Relaxed structures: Cmcm TiSi2(021) on Pnnm NiSb2(010)

3 cells of TiSi2(021) on 4 of NiSb2(010), with [3-12] along [102]; the film is strained by +0.8% and −2.1% in the plane and +0.8% along its normal. The learned potential PET-MAD placed the film on the substrate, for up to three pairs of terminations. DFT then relaxed up to 6 Å on each side of the interface, with the rest of the substrate held and the rest of the film rigid, and the same atoms of each slab alone.

The interface (16 Ni, 32 Sb, 48 Si and 24 Ti atoms), relaxed in r2SCAN+rVV10:
120
Lattice="7.6959 5.172 0 -7.6959 5.172 0 0 0 38.4" pbc="T T F"
Sb -3.85 3.718 7.004
Sb -0.002 3.718 7.004
Sb 3.846 3.718 7.004
Sb -0.002 8.89 7.004
Ni -1.926 2.536 8.11
Ni 1.922 2.536 8.11
Ni -1.926 7.708 8.11
Ni 1.922 7.708 8.11
Sb 0 0.966 8.636
Sb -3.848 6.138 8.636
Sb 0 6.138 8.636
Sb 3.848 6.138 8.636
Sb -1.925 3.743 10.233
Sb 1.923 3.743 10.233
Sb -1.925 8.915 10.233
Sb 1.923 8.915 10.233
Ni -0.001 0.005 11.078
Ni -3.849 5.177 11.078
Ni -0.001 5.177 11.078
Ni 3.847 5.177 11.078
Sb -1.924 1.45 11.952
Sb 1.924 1.45 11.952
Sb -1.924 6.622 11.952
Sb 1.924 6.622 11.952
Sb -3.822 4.016 13.31
Sb 3.824 4.073 13.335
Sb 0.012 9.164 13.289
Sb -0.006 4.108 13.377
Ni -1.897 2.59 14.226
Ni 1.905 2.642 14.227
Ni 1.943 7.738 14.191
Ni -1.937 7.782 14.166
Sb 0.017 1.135 15.003
Sb -3.854 6.349 14.992
Sb 3.865 6.309 15.136
Sb 0.005 6.37 15.159
Sb 1.954 8.925 16.385
Sb -1.979 8.997 16.373
Sb -1.853 3.705 16.531
Sb 1.86 3.774 16.587
Ni -3.784 5.139 17.153
Ni 0.013 10.276 17.184
Ni 3.834 5.117 17.505
Ni -0.056 4.827 18.126
Sb -5.717 6.468 18.081
Sb -1.997 6.704 18.105
Sb -1.819 1.326 18.168
Sb 2.331 6.894 18.389
Si 0.112 9.847 19.473
Si 0.058 3.074 19.596
Si 0.05 6.5 19.689
Si 4.338 4.677 19.843
Si -3.39 3.097 20.042
Si -3.473 6.439 20.194
Ti 1.768 4.773 20.707
Ti 1.709 1.305 20.812
Ti 1.738 8.187 20.817
Ti -1.531 1.342 20.921
Ti -1.563 8.162 20.927
Ti -1.567 4.743 20.994
Si 3.53 3.087 21.546
Si 3.601 6.433 21.519
Si -4.205 4.705 21.627
Si 0.291 3.062 21.937
Si 0.251 9.919 21.891
Si 0.348 6.444 22.004
Si -1.901 3.021 22.819
Si 5.798 4.748 22.797
Si -1.893 6.478 22.814
Si 2.664 4.761 23.175
Si -5.027 6.491 23.203
Si 2.662 8.167 23.217
Ti 0.067 1.302 23.829
Ti 0.06 8.201 23.839
Ti 0.062 4.745 23.852
Ti 4.445 3.03 24.135
Ti -3.253 4.748 24.149
Ti 4.444 6.464 24.136
Si 1.853 3.031 24.769
Si -5.851 4.745 24.765
Si 1.852 6.465 24.779
Si -1.318 3.022 25.148
Si 6.377 4.746 25.148
Si -1.318 6.47 25.148
Si -3.541 3.026 26.006
Si 4.155 4.75 26.006
Si -3.541 6.474 26.006
Si 0.985 1.299 26.364
Si 0.985 4.747 26.364
Si 0.985 8.195 26.364
Ti -1.582 1.298 26.993
Ti -1.582 4.746 26.993
Ti -1.582 8.194 26.993
Ti 2.767 3.023 27.257
Ti -4.929 4.747 27.257
Ti 2.767 6.471 27.257
Si 0.194 3.025 27.934
Si 0.194 6.473 27.934
Si 0.194 9.921 27.934
Si -2.905 3.023 28.33
Si 4.79 4.747 28.33
Si -2.905 6.471 28.33
Si 2.561 4.747 29.145
Si -5.135 6.471 29.145
Si 2.561 8.195 29.145
Si -0.69 1.298 29.563
Si -0.69 4.746 29.563
Si -0.69 8.194 29.563
Ti 4.418 3.022 30.179
Ti -3.278 4.745 30.179
Ti 4.418 6.469 30.179
Ti 1.126 3.022 30.388
Ti -6.57 4.746 30.388
Ti 1.126 6.47 30.388
Si -1.391 3.023 31.116
Si 6.305 4.747 31.116
Si -1.391 6.471 31.116
Si 2.769 4.747 31.455
Si -4.926 6.471 31.455
Si 2.769 8.195 31.455

The strained slab of Cmcm TiSi2(021) alone (48 Si and 24 Ti atoms), relaxed in r2SCAN+rVV10:
72
Lattice="7.6959 5.172 0 -7.6959 5.172 0 0 0 25.6" pbc="T T F"
Si 0.094 2.998 6.904
Si 0.094 6.446 6.904
Si 0.094 9.894 6.904
Si -3.406 2.998 7.188
Si 4.29 4.722 7.188
Si -3.406 6.446 7.188
Ti 1.773 1.274 7.958
Ti 1.773 4.722 7.958
Ti 1.773 8.17 7.958
Ti -1.492 1.274 8.196
Ti -1.492 4.722 8.196
Ti -1.492 8.17 8.196
Si 3.601 2.998 8.762
Si -4.095 4.722 8.763
Si 3.601 6.446 8.763
Si 0.314 2.998 9.21
Si 0.314 6.446 9.21
Si 0.314 9.894 9.21
Si -1.905 2.998 10.029
Si 5.791 4.722 10.029
Si -1.905 6.446 10.029
Si 2.701 4.722 10.402
Si -4.995 6.446 10.402
Si 2.7 8.17 10.402
Ti 0.107 1.274 11.087
Ti 0.107 4.722 11.087
Ti 0.107 8.17 11.087
Ti -3.228 4.723 11.375
Ti 4.468 6.447 11.375
Ti -3.228 8.171 11.375
Si 1.892 2.998 11.987
Si -5.804 4.722 11.987
Si 1.892 6.446 11.987
Si -1.279 2.997 12.374
Si 6.417 4.721 12.374
Si -1.279 6.445 12.374
Si -3.501 3.001 13.232
Si 4.195 4.725 13.232
Si -3.501 6.449 13.232
Si 1.025 1.274 13.591
Si 1.025 4.722 13.591
Si 1.025 8.17 13.591
Ti -1.542 1.272 14.22
Ti -1.542 4.721 14.22
Ti -1.542 8.168 14.22
Ti 2.806 2.997 14.484
Ti -4.89 4.721 14.484
Ti 2.806 6.445 14.484
Si 0.233 2.999 15.161
Si 0.233 6.447 15.161
Si 0.233 9.895 15.161
Si -2.866 2.998 15.556
Si 4.83 4.722 15.556
Si -2.866 6.446 15.556
Si 2.601 4.721 16.372
Si -5.095 6.445 16.372
Si 2.601 8.169 16.372
Si -0.65 1.273 16.79
Si -0.65 4.721 16.79
Si -0.65 8.169 16.79
Ti 4.458 2.996 17.406
Ti -3.238 4.72 17.406
Ti 4.458 6.444 17.406
Ti 1.166 2.997 17.615
Ti -6.53 4.721 17.615
Ti 1.166 6.445 17.615
Si -1.351 2.998 18.343
Si 6.345 4.722 18.343
Si -1.351 6.446 18.343
Si 2.809 4.722 18.682
Si -4.887 6.446 18.682
Si 2.809 8.17 18.682
